Relaxed structures: P63/mmc Cd(10-10) on C2/m Al2O3(100)

1 cell of Cd(10-10) on 1 of Al2O3(100), with [1-210] along [010]; the film is strained by +1.1% and −2.6% in the plane and +1.5% along its normal. The learned potential PET-MAD placed the film on the substrate, for up to three pairs of terminations. DFT then relaxed up to 6 Å on each side of the interface, with the rest of the substrate held and the rest of the film rigid, and the same atoms of each slab alone.

The interface (Al16Cd10O24), relaxed in r2SCAN+rVV10:
50
Lattice="2.9028 0 0 0 5.6097 0 0 0 50.4" pbc="T T F"
O 1.452 1.139 7.619
O 1.451 4.311 7.644
Al 0 5.534 7.878
Al 1.452 2.719 8.458
O 0.001 2.703 9.473
O 0.001 5.559 9.697
Al 1.452 5.522 10.663
Al 0.001 2.798 11.355
O 1.452 3.965 11.447
O 1.452 1.454 11.552
O 0 2.636 13.3
O 0 0.106 13.429
Al 1.451 1.284 13.47
Al 0 4.162 14.239
O 1.451 4.113 15.22
O 1.451 1.406 15.329
Al 0 1.357 16.311
Al 1.451 4.235 17.079
O 0 5.413 17.121
O 0 2.883 17.249
O 1.451 4.061 19.002
O 1.451 1.531 19.13
Al 0 2.709 19.172
Al 1.451 5.587 19.94
O 0 5.538 20.922
O 0 2.831 21.031
Al 1.451 2.782 22.013
Al 0 0.05 22.781
O 1.451 1.228 22.823
O 1.451 4.308 22.951
O 0.001 5.486 24.708
O 0.001 2.972 24.829
Al 1.452 4.142 24.895
Al 0.001 1.414 25.611
O 1.452 1.372 26.581
O 1.452 4.24 26.779
Al 0 4.214 27.784
Al 1.452 1.413 28.406
O 0 0.176 28.642
O 0 2.629 28.593
Cd 2.902 5.519 31.47
Cd 1.451 2.808 31.939
Cd 1.451 0.45 34.089
Cd 2.902 3.258 34.696
Cd 2.902 0.491 36.621
Cd 1.451 3.295 37.494
Cd 1.449 0.494 39.396
Cd 2.902 3.295 40.053
Cd 0.001 0.487 42.245
Cd 1.459 3.286 42.719

The strained slab of P63/mmc Cd(10-10) alone (Cd10), relaxed in r2SCAN+rVV10:
10
Lattice="2.9028 0 0 0 5.6097 0 0 0 25.6" pbc="T T F"
Cd 2.896 1.051 7.196
Cd 1.44 3.795 7.604
Cd 1.444 0.572 9.831
Cd 2.894 3.348 10.422
Cd 2.896 0.451 12.357
Cd 1.445 3.256 13.231
Cd 1.443 0.454 15.132
Cd 2.897 3.255 15.79
Cd 2.898 0.447 17.982
Cd 1.453 3.247 18.455
